Relaxed structures: Na4MgTe2Cl2

Films of Na4MgTe2Cl2 with (100) faces were cut to different thicknesses. Each has the bulk's composition, and bare surfaces. Indices refer to the conventional cell of the ordered crystal (I4/mmm). The in-plane lattice was held at the bulk's, and all atoms relaxed.

The (100) surface of Na4MgTe2Cl2 (I4/mmm), 5.9 Å film, relaxed in PBE:
18
Lattice="13.6991 0 0 0 5.8905 0 0 0 15.9453" pbc="T T F"
Te 6.85 0 5.704
Na 5.373 2.945 6.224
Na 8.326 2.945 6.224
Na 3.074 0 6.559
Na 10.625 0 6.559
Cl 2.743 2.945 6.763
Cl 10.956 2.945 6.763
Te 0 0 6.867
Mg 0 2.945 7.467
Mg 6.85 0 8.479
Te 6.85 2.945 9.078
Cl 4.106 0 9.183
Cl 9.593 0 9.183
Na 3.776 2.945 9.386
Na 9.923 2.945 9.386
Na 1.476 0 9.721
Na 12.223 0 9.721
Te 0 2.945 10.242

The (100) surface of Na4MgTe2Cl2 (I4/mmm), 8.8 Å film, relaxed in PBE:
27
Lattice="13.6991 0 0 0 5.8905 0 0 0 18.8906" pbc="T T F"
Te 0 0 6.354
Te 6.85 0 6.42
Na 3.213 0 6.506
Na 10.486 0 6.506
Cl 2.787 2.945 6.6
Na 5.426 2.945 6.578
Na 8.273 2.945 6.578
Cl 10.913 2.945 6.6
Mg 0 2.945 6.697
Na 1.316 0 9.445
Cl 3.886 0 9.445
Mg 6.85 0 9.445
Cl 9.813 0 9.445
Na 12.383 0 9.445
Te 0 2.945 9.445
Na 3.409 2.945 9.445
Te 6.85 2.945 9.445
Na 10.29 2.945 9.445
Mg 0 2.945 12.193
Cl 2.787 2.945 12.291
Na 5.426 2.945 12.312
Na 8.273 2.945 12.312
Cl 10.913 2.945 12.291
Na 3.213 0 12.385
Na 10.486 0 12.385
Te 0 0 12.536
Te 6.85 0 12.471

The (100) surface of Na4MgTe2Cl2 (I4/mmm), 11.8 Å film, relaxed in PBE:
36
Lattice="13.6991 0 0 0 5.8905 0 0 0 21.8359" pbc="T T F"
Te 6.85 0 6.123
Te 0 0 6.479
Na 3.138 0 6.516
Na 10.561 0 6.516
Na 5.4 2.945 6.453
Na 8.299 2.945 6.453
Cl 2.763 2.945 6.68
Cl 10.936 2.945 6.68
Mg 0 2.945 7.015
Mg 6.85 0 8.993
Te 6.85 2.945 9.293
Cl 3.905 0 9.358
Cl 9.795 0 9.358
Na 1.322 0 9.499
Na 12.377 0 9.499
Na 3.416 2.945 9.463
Na 10.283 2.945 9.463
Te 0 2.945 9.774
Te 6.85 0 12.062
Na 5.528 2.945 12.337
Na 8.171 2.945 12.337
Na 3.433 0 12.373
Na 10.266 0 12.373
Te 0 0 12.543
Cl 2.945 2.945 12.478
Cl 10.754 2.945 12.478
Mg 0 2.945 12.843
Mg 6.85 0 14.821
Cl 4.086 0 15.156
Cl 9.613 0 15.156
Na 3.712 2.945 15.32
Na 9.987 2.945 15.32
Na 1.449 0 15.383
Na 12.25 0 15.383
Te 6.85 2.945 15.357
Te 0 2.945 15.713
